Relaxed structures from a DFT study of these cases:
- tricarbonyl(2,3-dimethylbutadiene)ruthenium adsorbed on a full inhibitor layer of pyridine (bound by pyridine → C5H4N* + ½ H2; 4.7 per nm²) on bare Cu(111)
- the reaction [C5H4N]* + Ru(dmbd)(CO)3 → [C5H4N]Ru(dmbd)(CO)2* + CO (Ru(dmbd)(CO)3 = tricarbonyl(2,3-dimethylbutadiene)ruthenium) at a full inhibitor layer of pyridine (bound by pyridine → C5H4N* + ½ H2; 4.7 per nm²) on bare Cu(111)
- the reaction Ru(dmbd)(CO)3 → Ru(dmbd)(CO)2* + CO* (Ru(dmbd)(CO)3 = tricarbonyl(2,3-dimethylbutadiene)ruthenium) at a full inhibitor layer of pyridine (bound by pyridine → C5H4N* + ½ H2; 4.7 per nm²) on bare Cu(111)
- the reaction Ru(dmbd)(CO)3 → Ru(CO)3* + dmbd* (Ru(dmbd)(CO)3 = tricarbonyl(2,3-dimethylbutadiene)ruthenium) at a full inhibitor layer of pyridine (bound by pyridine → C5H4N* + ½ H2; 4.7 per nm²) on bare Cu(111)
- tricarbonyl(2,3-dimethylbutadiene)ruthenium adsorbed on a full inhibitor layer of pyridine (bound by pyridine → C5H4N* + ½ H2; 4.7 per nm²), less one molecule per cell, on bare Cu(111)
- the reaction Ru(dmbd)(CO)3 → Ru(dmbd)(CO)2* + CO* (Ru(dmbd)(CO)3 = tricarbonyl(2,3-dimethylbutadiene)ruthenium) at a full inhibitor layer of pyridine (bound by pyridine → C5H4N* + ½ H2; 4.7 per nm²), less one molecule per cell, on bare Cu(111)
- the reaction [C5H4N]* + Ru(dmbd)(CO)3 → [C5H4N]Ru(dmbd)(CO)2* + CO (Ru(dmbd)(CO)3 = tricarbonyl(2,3-dimethylbutadiene)ruthenium) at a full inhibitor layer of pyridine (bound by pyridine → C5H4N* + ½ H2; 4.7 per nm²), less one molecule per cell, on bare Cu(111)

They can include metastable forms and reference structures, such as a clean host or a free molecule. Learned potentials proposed many of the starting structures, and made any amorphous part.

A slab (C44Cu108H38N7O3Ru), relaxed in r2SCAN+rVV10 with the first 54 atoms held:
201
Lattice="13.0813 0 0 -6.5407 11.3288 0 0 0 30" pbc="T T F"
Cu 2.907 0 6
Cu 7.267 0 6
Cu 11.628 0 6
Cu 0.727 1.259 6
Cu 5.087 1.259 6
Cu 9.448 1.259 6
Cu -1.454 2.518 6
Cu 2.907 2.518 6
Cu 7.267 2.518 6
Cu 0.727 3.776 6
Cu 5.087 3.776 6
Cu 9.448 3.776 6
Cu -1.454 5.035 6
Cu 2.907 5.035 6
Cu 7.267 5.035 6
Cu -3.634 6.294 6
Cu 0.727 6.294 6
Cu 5.087 6.294 6
Cu -1.454 7.553 6
Cu 2.907 7.553 6
Cu 7.267 7.553 6
Cu -3.634 8.811 6
Cu 0.727 8.811 6
Cu 5.087 8.811 6
Cu -5.814 10.07 6
Cu -1.453 10.07 6
Cu 2.907 10.07 6
Cu 1.454 0 8.056
Cu 5.814 0 8.056
Cu 10.174 0 8.056
Cu -0.727 1.259 8.056
Cu 3.634 1.259 8.056
Cu 7.994 1.259 8.056
Cu 1.454 2.518 8.056
Cu 5.814 2.518 8.056
Cu 10.174 2.518 8.056
Cu -0.727 3.776 8.056
Cu 3.634 3.776 8.056
Cu 7.994 3.776 8.056
Cu -2.907 5.035 8.056
Cu 1.454 5.035 8.056
Cu 5.814 5.035 8.056
Cu -0.727 6.294 8.056
Cu 3.634 6.294 8.056
Cu 7.994 6.294 8.056
Cu -2.907 7.553 8.056
Cu 1.454 7.553 8.056
Cu 5.814 7.553 8.056
Cu -5.087 8.811 8.056
Cu -0.727 8.811 8.056
Cu 3.634 8.811 8.056
Cu -2.907 10.07 8.056
Cu 1.454 10.07 8.056
Cu 5.814 10.07 8.056
Cu 2.174 1.247 10.05
Cu 0.001 0.018 10.102
Cu 8.707 0.008 10.137
Cu 6.544 1.238 10.053
Cu 10.901 1.24 10.139
Cu 8.742 2.498 10.103
Cu 2.186 3.76 10.14
Cu 6.522 3.774 10.132
Cu 10.899 3.772 10.051
Cu 0.003 5.01 10.102
Cu 4.359 4.999 10.091
Cu 8.711 5.012 10.137
Cu -2.213 6.306 10.109
Cu 2.161 6.277 10.073
Cu 8.7 7.528 10.05
Cu -0.016 7.559 10.099
Cu 4.377 7.553 10.094
Cu -2.173 8.786 10.129
Cu 2.162 8.807 10.074
Cu 6.532 8.787 10.14
Cu -4.393 10.051 10.072
Cu 4.386 10.06 10.105
Cu -2.165 11.308 10.093
Cu -0.003 2.513 10.16
Cu 4.363 2.488 10.15
Cu 6.519 6.265 10.153
Cu -0.014 10.052 10.151
Cu 7.293 2.478 12.042
Cu 2.891 7.562 12.04
Cu -3.644 11.271 12.036
Cu 2.928 2.4 12.146
Cu -1.479 5.071 12.054
Cu 2.887 5.099 12.13
Cu 0.698 6.311 12.101
Cu -3.691 8.802 12.059
Cu 2.939 10.045 12.07
Cu -5.805 10.097 12.135
Cu 7.239 0.001 12.207
Cu 11.69 0.035 12.171
Cu 9.411 1.141 12.215
Cu 5.153 1.205 12.16
Cu 0.792 1.271 12.195
Cu -1.458 2.592 12.156
Cu 5.078 3.655 12.23
Cu 9.509 3.776 12.157
Cu 0.702 3.886 12.23
Cu 7.251 4.902 12.214
Cu 5.029 6.258 12.159
Cu 9.414 6.337 12.167
Cu -1.481 7.492 12.248
Cu 7.283 7.535 12.167
Cu 5.079 8.723 12.212
Cu 0.811 8.841 12.171
Cu -1.561 9.961 12.197
C 1.805 2.11 13.828
C 10.416 2.933 13.809
C 4.066 5.526 13.794
C 8.085 6.793 13.842
C 6.081 0.341 13.857
C 5.595 10.693 13.943
C -0.64 7.52 14.013
N 0.484 8.297 14.049
N 9.763 1.757 14.07
N 1.188 3.311 14.077
N 4.58 4.284 14.071
N 7.674 5.503 14.074
N 5.474 9.336 14.073
N -1.319 10.624 14.064
H 2.726 0.403 14.745
H -1.648 4.588 14.699
H 3.164 7.269 14.652
H 7.183 1.891 14.838
H -4.29 8.589 14.771
C 2.239 1.354 14.93
C 10.887 3.676 14.903
C 3.584 6.294 14.869
C 8.495 7.559 14.946
C 6.516 1.052 14.989
H -0.591 1.19 15.016
C 12.395 0.114 15.099
H 1.993 9.216 15.104
H -2.042 6.457 15.245
C -1.12 7.025 15.238
H 5.588 7.648 15.246
C 1.118 8.575 15.192
C 9.589 1.319 15.314
C 1.001 3.755 15.32
C 4.625 3.823 15.323
C 7.7 4.976 15.297
C 5.644 8.729 15.251
H -2.441 9.461 15.331
C -1.755 10.3 15.278
H 9.104 0.353 15.415
H 4.996 2.815 15.445
H 7.395 3.938 15.38
H 0.54 4.733 15.416
C 2.021 1.796 16.226
C 10.665 3.253 16.205
C 3.675 5.839 16.174
C 8.489 7.026 16.227
C 6.096 0.701 16.265
C 5.988 10.826 16.334
C 9.998 2.052 16.42
C 1.384 3.014 16.43
C 4.212 4.578 16.409
C 8.093 5.705 16.411
C -0.455 7.286 16.427
C 0.696 8.07 16.409
C 5.893 9.44 16.414
C -1.341 10.976 16.417
H -2.06 3.843 17.044
H 3.321 6.456 16.995
H 2.345 1.195 17.07
H 6.444 1.263 17.128
H -4.29 7.634 17.075
H 12.727 0.092 17.218
H 1.25 8.304 17.308
H 6.038 8.906 17.347
H 9.823 1.666 17.415
H 1.201 3.4 17.426
H 4.287 4.167 17.408
H 8.089 5.239 17.389
H -0.837 6.89 17.365
H -1.715 10.676 17.388
H 1.955 10.95 17.703
H 3.507 10.028 17.926
C 2.632 10.463 18.398
H 0.049 10.464 18.987
O -0.852 1.759 19.233
H 4.726 9.378 19.344
H 0.173 8.753 19.364
C 2.014 9.83 19.533
C 11.308 1.18 19.594
C 0.521 9.748 19.66
O 7.624 2.279 19.793
C 8.453 1.513 20.001
Ru 9.803 0.186 20.24
C 4.298 9.567 20.321
C 2.896 9.351 20.545
H 0.17 9.935 20.674
H 4.959 9.341 21.15
H 2.268 7.633 21.634
C 2.405 8.705 21.806
C 10.03 0.569 22.097
H 1.455 9.111 22.15
H 3.139 8.816 22.604
O 10.164 0.769 23.218

A slab (C44Cu108H38N7O3Ru), relaxed in r2SCAN+rVV10 with the first 54 atoms held:
201
Lattice="13.0813 0 0 -6.5407 11.3288 0 0 0 30" pbc="T T F"
Cu 2.907 0 6
Cu 7.267 0 6
Cu 11.628 0 6
Cu 0.727 1.259 6
Cu 5.087 1.259 6
Cu 9.448 1.259 6
Cu -1.454 2.518 6
Cu 2.907 2.518 6
Cu 7.267 2.518 6
Cu 0.727 3.776 6
Cu 5.087 3.776 6
Cu 9.448 3.776 6
Cu -1.454 5.035 6
Cu 2.907 5.035 6
Cu 7.267 5.035 6
Cu -3.634 6.294 6
Cu 0.727 6.294 6
Cu 5.087 6.294 6
Cu -1.454 7.553 6
Cu 2.907 7.553 6
Cu 7.267 7.553 6
Cu -3.634 8.811 6
Cu 0.727 8.811 6
Cu 5.087 8.811 6
Cu -5.814 10.07 6
Cu -1.453 10.07 6
Cu 2.907 10.07 6
Cu 1.454 0 8.056
Cu 5.814 0 8.056
Cu 10.174 0 8.056
Cu -0.727 1.259 8.056
Cu 3.634 1.259 8.056
Cu 7.994 1.259 8.056
Cu 1.454 2.518 8.056
Cu 5.814 2.518 8.056
Cu 10.174 2.518 8.056
Cu -0.727 3.776 8.056
Cu 3.634 3.776 8.056
Cu 7.994 3.776 8.056
Cu -2.907 5.035 8.056
Cu 1.454 5.035 8.056
Cu 5.814 5.035 8.056
Cu -0.727 6.294 8.056
Cu 3.634 6.294 8.056
Cu 7.994 6.294 8.056
Cu -2.907 7.553 8.056
Cu 1.454 7.553 8.056
Cu 5.814 7.553 8.056
Cu -5.087 8.811 8.056
Cu -0.727 8.811 8.056
Cu 3.634 8.811 8.056
Cu -2.907 10.07 8.056
Cu 1.454 10.07 8.056
Cu 5.814 10.07 8.056
Cu 8.701 7.529 10.05
Cu 0 0.018 10.103
Cu 8.707 0.008 10.138
Cu 2.174 1.247 10.05
Cu 6.543 1.238 10.052
Cu 10.901 1.24 10.14
Cu 8.741 2.498 10.102
Cu 2.185 3.76 10.14
Cu 6.52 3.774 10.131
Cu 10.899 3.773 10.051
Cu 0.003 5.01 10.102
Cu 4.358 5 10.091
Cu 8.71 5.013 10.137
Cu -2.213 6.307 10.111
Cu 2.161 6.277 10.073
Cu -0.015 7.559 10.099
Cu 4.376 7.553 10.093
Cu -2.172 8.786 10.131
Cu 2.162 8.807 10.074
Cu 6.533 8.786 10.139
Cu -4.392 10.051 10.071
Cu 4.387 10.06 10.105
Cu -2.165 11.308 10.093
Cu -0.004 2.513 10.16
Cu 4.361 2.488 10.15
Cu 6.519 6.265 10.153
Cu -0.014 10.052 10.152
Cu 7.291 2.479 12.041
Cu 2.891 7.563 12.04
Cu -3.644 11.271 12.036
Cu 2.924 2.399 12.149
Cu -1.479 5.072 12.054
Cu 2.885 5.099 12.129
Cu 0.698 6.312 12.101
Cu -3.689 8.804 12.058
Cu 2.94 10.045 12.07
Cu -5.804 10.094 12.133
Cu 7.24 0.003 12.205
Cu 11.689 0.034 12.174
Cu 9.411 1.142 12.217
Cu 5.152 1.206 12.158
Cu 0.789 1.269 12.195
Cu -1.46 2.593 12.156
Cu 5.072 3.655 12.229
Cu 9.505 3.778 12.154
Cu 0.701 3.886 12.231
Cu 7.244 4.902 12.213
Cu 5.029 6.259 12.158
Cu 9.414 6.339 12.17
Cu 7.286 7.534 12.167
Cu 5.083 8.723 12.21
Cu 0.812 8.843 12.17
Cu -1.559 9.963 12.201
Cu -1.479 7.494 12.253
C 1.798 2.108 13.83
C 10.409 2.941 13.807
C 4.074 5.536 13.794
C 8.106 6.777 13.838
C 6.081 0.353 13.854
C 5.583 10.69 13.947
C -0.637 7.528 14.019
N 0.487 8.306 14.049
N 9.76 1.763 14.071
N 1.18 3.308 14.079
N 4.564 4.283 14.067
N 7.66 5.501 14.076
N 5.477 9.332 14.071
N -1.315 10.633 14.068
H 2.708 0.395 14.748
H -1.672 4.609 14.69
H 3.186 7.284 14.655
H 7.179 1.913 14.823
H -4.238 8.564 14.76
C 2.22 1.345 14.932
C 10.869 3.695 14.898
C 3.587 6.301 14.869
C 8.519 7.544 14.941
C 6.515 1.072 14.981
H -0.621 1.185 15.029
C 12.374 0.108 15.107
H 2 9.228 15.097
C -1.113 7.037 15.247
H 5.611 7.639 15.235
C 1.125 8.587 15.189
C 5.654 8.721 15.246
C 9.582 1.333 15.317
C 0.979 3.745 15.322
C 4.579 3.808 15.314
C 7.653 4.985 15.304
H -2.035 6.47 15.259
H -2.43 9.475 15.346
C -1.747 10.315 15.285
H 9.101 0.365 15.423
H 4.93 2.793 15.431
H 7.316 3.959 15.393
H 0.517 4.723 15.419
C 1.987 1.78 16.229
C 10.641 3.28 16.201
C 3.651 5.833 16.171
C 8.483 7.023 16.226
C 6.1 0.726 16.259
C 5.969 10.815 16.339
C 9.98 2.077 16.42
C 1.349 2.998 16.433
C 4.163 4.56 16.401
C 8.05 5.715 16.417
C -0.446 7.303 16.434
C 0.705 8.088 16.41
C 5.892 9.428 16.413
C -1.332 10.999 16.42
H -2.095 3.879 17.038
H 3.295 6.447 16.993
H 2.301 1.174 17.073
H 6.449 1.294 17.119
H -4.291 7.63 17.072
H 12.698 0.08 17.228
H 1.261 8.326 17.307
H 6.041 8.891 17.343
H 9.801 1.696 17.417
H 1.153 3.377 17.428
H 4.214 4.137 17.397
H 8.019 5.259 17.399
H -0.825 6.911 17.374
H -1.702 10.702 17.393
H 1.922 11.007 17.712
H 3.472 10.075 17.903
C 2.605 10.507 18.392
H 0.033 10.542 19.034
O -0.852 1.76 19.203
H 0.141 8.814 19.332
H 4.701 9.393 19.293
C 1.997 9.861 19.525
C 11.311 1.187 19.577
C 0.505 9.791 19.668
O 7.635 2.308 19.858
C 8.466 1.537 20.037
Ru 9.81 0.198 20.238
C 4.288 9.568 20.279
C 2.888 9.362 20.52
H 0.169 9.937 20.693
H 4.96 9.326 21.095
H 2.26 7.637 21.597
C 2.41 8.706 21.78
C 10.075 0.55 22.098
H 1.469 9.116 22.144
H 3.156 8.799 22.568
O 10.224 0.727 23.221

A slab (C39Cu108H34N6O3Ru), relaxed in r2SCAN+rVV10 with the first 54 atoms held:
191
Lattice="13.0813 0 0 -6.5407 11.3288 0 0 0 30" pbc="T T F"
Cu 2.907 0 6
Cu 7.267 0 6
Cu 11.628 0 6
Cu 0.727 1.259 6
Cu 5.087 1.259 6
Cu 9.448 1.259 6
Cu -1.454 2.518 6
Cu 2.907 2.518 6
Cu 7.267 2.518 6
Cu 0.727 3.776 6
Cu 5.087 3.776 6
Cu 9.448 3.776 6
Cu -1.454 5.035 6
Cu 2.907 5.035 6
Cu 7.267 5.035 6
Cu -3.634 6.294 6
Cu 0.727 6.294 6
Cu 5.087 6.294 6
Cu -1.454 7.553 6
Cu 2.907 7.553 6
Cu 7.267 7.553 6
Cu -3.634 8.811 6
Cu 0.727 8.811 6
Cu 5.087 8.811 6
Cu -5.814 10.07 6
Cu -1.453 10.07 6
Cu 2.907 10.07 6
Cu 1.454 0 8.056
Cu 5.814 0 8.056
Cu 10.174 0 8.056
Cu -0.727 1.259 8.056
Cu 3.634 1.259 8.056
Cu 7.994 1.259 8.056
Cu 1.454 2.518 8.056
Cu 5.814 2.518 8.056
Cu 10.174 2.518 8.056
Cu -0.727 3.776 8.056
Cu 3.634 3.776 8.056
Cu 7.994 3.776 8.056
Cu -2.907 5.035 8.056
Cu 1.454 5.035 8.056
Cu 5.814 5.035 8.056
Cu -0.727 6.294 8.056
Cu 3.634 6.294 8.056
Cu 7.994 6.294 8.056
Cu -2.907 7.553 8.056
Cu 1.454 7.553 8.056
Cu 5.814 7.553 8.056
Cu -5.087 8.811 8.056
Cu -0.727 8.811 8.056
Cu 3.634 8.811 8.056
Cu -2.907 10.07 8.056
Cu 1.454 10.07 8.056
Cu 5.814 10.07 8.056
Cu 8.698 7.533 10.048
Cu -0.005 0.015 10.104
Cu 8.718 0.014 10.148
Cu 2.172 1.246 10.052
Cu 6.549 1.238 10.057
Cu 4.361 2.478 10.142
Cu 8.747 2.504 10.102
Cu -2.178 3.775 10.055
Cu 6.521 3.771 10.124
Cu 0.011 5.003 10.111
Cu 4.357 4.998 10.094
Cu 8.703 5.023 10.134
Cu -2.22 6.288 10.09
Cu 2.176 6.275 10.071
Cu -0.009 7.545 10.063
Cu 4.365 7.552 10.113
Cu -2.177 8.814 10.106
Cu 2.177 8.808 10.07
Cu 6.524 8.787 10.14
Cu -4.399 10.052 10.075
Cu -0.018 10.066 10.124
Cu 4.376 10.063 10.122
Cu -2.164 11.308 10.104
Cu 10.907 1.249 10.15
Cu -0.003 2.515 10.167
Cu 2.184 3.761 10.155
Cu 6.512 6.27 10.154
Cu 7.298 2.471 12.036
Cu -3.629 11.264 12.044
Cu 2.925 2.386 12.15
Cu 9.502 3.81 12.131
Cu -1.464 5.109 12.079
Cu 2.873 5.115 12.14
Cu 0.697 6.341 12.109
Cu -1.45 7.53 12.105
Cu 2.845 7.58 12.091
Cu -3.67 8.815 12.059
Cu 0.726 8.788 12.103
Cu 2.89 10.021 12.105
Cu -5.802 10.089 12.138
Cu 11.679 0.03 12.183
Cu 5.165 1.171 12.167
Cu 9.432 1.154 12.233
Cu 0.784 1.259 12.187
Cu -1.457 2.624 12.171
Cu 5.072 3.629 12.198
Cu 7.228 4.907 12.198
Cu 5.013 6.26 12.165
Cu -3.627 6.368 12.176
Cu 7.308 7.529 12.169
Cu 5.079 8.716 12.216
Cu 0.721 11.297 12.205
Cu 0.697 3.899 12.258
Cu -1.526 9.934 12.257
C 1.809 2.07 13.826
C 10.347 3.093 13.819
C 4.085 5.504 13.803
C 8.207 6.721 13.824
C 6.167 0.295 13.866
C 5.599 10.673 13.946
N 4.523 4.221 14.013
N 9.804 1.857 14.061
N 1.154 3.248 14.092
N 7.64 5.493 14.055
N 5.531 9.311 14.063
N -1.211 10.57 14.133
H 2.751 0.359 14.717
H 7.239 1.924 14.747
H -1.951 4.864 14.745
H 3.296 7.251 14.762
H -4.012 8.443 14.759
C 2.236 1.293 14.917
C 10.718 3.876 14.926
C 3.668 6.244 14.923
C 8.648 7.459 14.936
C 6.587 1.083 14.951
H -0.644 1.168 15.039
H 0.676 6.784 14.98
C 12.375 0.089 15.11
C 4.52 3.676 15.23
H 5.724 7.614 15.214
C 5.738 8.696 15.232
C 9.654 1.391 15.299
H 4.806 2.636 15.285
C 0.914 3.64 15.344
C 7.532 4.997 15.286
H 0.017 8.369 15.302
H 9.244 0.393 15.378
H 7.096 4.008 15.368
C -1.643 10.319 15.369
H 0.399 4.587 15.459
H -2.316 9.474 15.482
C 0.129 7.374 15.728
H -0.862 6.926 15.833
H 3.019 9.19 15.77
H 1.373 9.817 15.869
C 6.171 0.808 16.245
C 1.984 1.694 16.22
C 10.53 3.409 16.22
C 3.767 5.717 16.201
C 8.513 6.96 16.224
C 5.983 10.791 16.339
C 9.991 2.142 16.417
C 1.302 2.885 16.442
C 4.186 4.401 16.36
C 7.947 5.703 16.406
C 5.953 9.402 16.404
C 2.218 9.469 16.463
C -1.251 11.082 16.461
C 0.878 7.351 17.022
H 2.314 1.082 17.053
H 6.512 1.419 17.076
H -2.285 4.029 17.071
H 3.509 6.319 17.062
H -4.244 7.545 17.075
H 2.595 10.3 17.063
H 12.684 0.054 17.235
H 4.237 3.934 17.337
H 6.101 8.869 17.335
H 9.84 1.735 17.41
H 1.088 3.242 17.442
H 7.831 5.269 17.392
C 1.875 8.315 17.353
H -1.629 10.851 17.447
H -0.259 5.724 17.845
C 0.605 6.355 18.025
H 1.424 5.844 18.52
C 2.511 8.165 18.637
O -2.677 8.516 18.58
C -1.539 8.423 18.714
H 3.166 8.973 18.944
H 2.832 7.188 18.981
Ru 0.347 8.329 18.966
C 0.475 10.204 19.291
O 7.141 0.005 19.456
C 0.368 7.693 20.768
O 0.423 7.274 21.831

A slab (C39Cu108H34N6O3Ru), relaxed in r2SCAN+rVV10 with the first 54 atoms held:
191
Lattice="13.0813 0 0 -6.5407 11.3288 0 0 0 30" pbc="T T F"
Cu 2.907 0 6
Cu 7.267 0 6
Cu 11.628 0 6
Cu 0.727 1.259 6
Cu 5.087 1.259 6
Cu 9.448 1.259 6
Cu -1.454 2.518 6
Cu 2.907 2.518 6
Cu 7.267 2.518 6
Cu 0.727 3.776 6
Cu 5.087 3.776 6
Cu 9.448 3.776 6
Cu -1.454 5.035 6
Cu 2.907 5.035 6
Cu 7.267 5.035 6
Cu -3.634 6.294 6
Cu 0.727 6.294 6
Cu 5.087 6.294 6
Cu -1.454 7.553 6
Cu 2.907 7.553 6
Cu 7.267 7.553 6
Cu -3.634 8.811 6
Cu 0.727 8.811 6
Cu 5.087 8.811 6
Cu -5.814 10.07 6
Cu -1.453 10.07 6
Cu 2.907 10.07 6
Cu 1.454 0 8.056
Cu 5.814 0 8.056
Cu 10.174 0 8.056
Cu -0.727 1.259 8.056
Cu 3.634 1.259 8.056
Cu 7.994 1.259 8.056
Cu 1.454 2.518 8.056
Cu 5.814 2.518 8.056
Cu 10.174 2.518 8.056
Cu -0.727 3.776 8.056
Cu 3.634 3.776 8.056
Cu 7.994 3.776 8.056
Cu -2.907 5.035 8.056
Cu 1.454 5.035 8.056
Cu 5.814 5.035 8.056
Cu -0.727 6.294 8.056
Cu 3.634 6.294 8.056
Cu 7.994 6.294 8.056
Cu -2.907 7.553 8.056
Cu 1.454 7.553 8.056
Cu 5.814 7.553 8.056
Cu -5.087 8.811 8.056
Cu -0.727 8.811 8.056
Cu 3.634 8.811 8.056
Cu -2.907 10.07 8.056
Cu 1.454 10.07 8.056
Cu 5.814 10.07 8.056
Cu 8.699 7.533 10.048
Cu -0.005 0.014 10.104
Cu 8.718 0.013 10.148
Cu 2.172 1.245 10.052
Cu 6.55 1.238 10.057
Cu 4.36 2.477 10.141
Cu 8.748 2.503 10.102
Cu -2.178 3.775 10.055
Cu 6.521 3.77 10.123
Cu 0.012 5.002 10.111
Cu 4.357 4.997 10.094
Cu 8.702 5.023 10.134
Cu -2.22 6.288 10.09
Cu 2.177 6.274 10.071
Cu -0.008 7.544 10.063
Cu 4.365 7.551 10.113
Cu -2.176 8.813 10.106
Cu 2.177 8.808 10.07
Cu 6.525 8.786 10.14
Cu -4.398 10.051 10.075
Cu -0.017 10.066 10.125
Cu 4.377 10.062 10.122
Cu -2.163 11.307 10.104
Cu 10.907 1.248 10.151
Cu -0.003 2.514 10.167
Cu 2.184 3.76 10.155
Cu 6.512 6.27 10.155
Cu 7.298 2.47 12.036
Cu -3.628 11.262 12.044
Cu 9.501 3.81 12.129
Cu -1.463 5.107 12.079
Cu 2.873 5.113 12.141
Cu 0.697 6.339 12.109
Cu -1.448 7.529 12.105
Cu 2.845 7.578 12.092
Cu -3.669 8.815 12.059
Cu 0.727 8.787 12.103
Cu 2.891 10.02 12.104
Cu -5.8 10.087 12.137
Cu 11.68 0.027 12.184
Cu 5.166 1.169 12.166
Cu 9.434 1.153 12.233
Cu 0.783 1.257 12.186
Cu 2.924 2.384 12.151
Cu -1.458 2.622 12.172
Cu 5.072 3.627 12.194
Cu 7.225 4.906 12.198
Cu 5.013 6.258 12.166
Cu -3.626 6.367 12.176
Cu 7.31 7.527 12.17
Cu 5.081 8.713 12.213
Cu 0.723 11.296 12.204
Cu 0.697 3.897 12.26
Cu -1.524 9.934 12.261
C 1.807 2.065 13.826
C 10.34 3.097 13.82
C 4.09 5.501 13.804
C 8.221 6.711 13.824
C 6.172 0.296 13.866
C 5.599 10.667 13.946
N 4.519 4.214 14.008
N 9.807 1.857 14.061
N 1.15 3.241 14.094
N 7.636 5.492 14.055
N 5.535 9.304 14.06
N -1.204 10.57 14.137
H 2.747 0.351 14.715
H 7.245 1.928 14.741
H -1.972 4.875 14.746
H 3.306 7.245 14.772
H -3.982 8.425 14.759
C 6.595 1.087 14.948
C 2.23 1.284 14.916
C 10.704 3.883 14.927
C 3.672 6.235 14.928
C 8.662 7.448 14.936
H -0.65 1.16 15.044
H 0.673 6.763 14.978
C 12.372 0.08 15.113
C 4.504 3.659 15.222
H 5.733 7.604 15.207
C 5.743 8.687 15.228
C 9.658 1.391 15.299
H 4.784 2.617 15.27
C 0.903 3.628 15.346
C 7.511 5.002 15.287
H 0.019 8.351 15.293
H 9.256 0.389 15.377
H 7.061 4.02 15.37
C -1.632 10.322 15.375
H 0.385 4.573 15.462
H -2.305 9.477 15.492
C 0.132 7.359 15.725
H -0.861 6.914 15.837
H 3.038 9.196 15.777
H 1.379 9.793 15.84
C 6.183 0.814 16.244
C 1.972 1.68 16.219
C 10.517 3.416 16.221
C 3.762 5.698 16.202
C 8.51 6.956 16.225
C 5.979 10.78 16.34
C 9.987 2.145 16.417
C 1.287 2.868 16.443
C 4.17 4.378 16.355
C 7.926 5.708 16.408
C 5.953 9.391 16.402
C 2.218 9.464 16.452
C -1.237 11.087 16.464
C 0.886 7.341 17.015
H 2.298 1.064 17.052
H 6.525 1.426 17.072
H -2.305 4.039 17.071
H 3.504 6.296 17.066
H -4.246 7.54 17.077
H 2.568 10.305 17.053
H 12.675 0.041 17.238
H 4.212 3.904 17.328
C 1.881 8.309 17.343
H 6.1 8.856 17.332
H 9.838 1.736 17.41
H 1.066 3.22 17.444
H 7.795 5.279 17.394
H -1.613 10.858 17.452
H -0.243 5.71 17.844
C 0.62 6.345 18.021
H 1.441 5.838 18.515
C 2.52 8.164 18.626
O -2.667 8.509 18.571
C -1.53 8.41 18.707
H 3.173 8.975 18.929
H 2.846 7.189 18.971
Ru 0.356 8.318 18.959
C 0.482 10.195 19.284
O 0.604 11.325 19.447
C 0.384 7.678 20.76
O 0.443 7.257 21.823
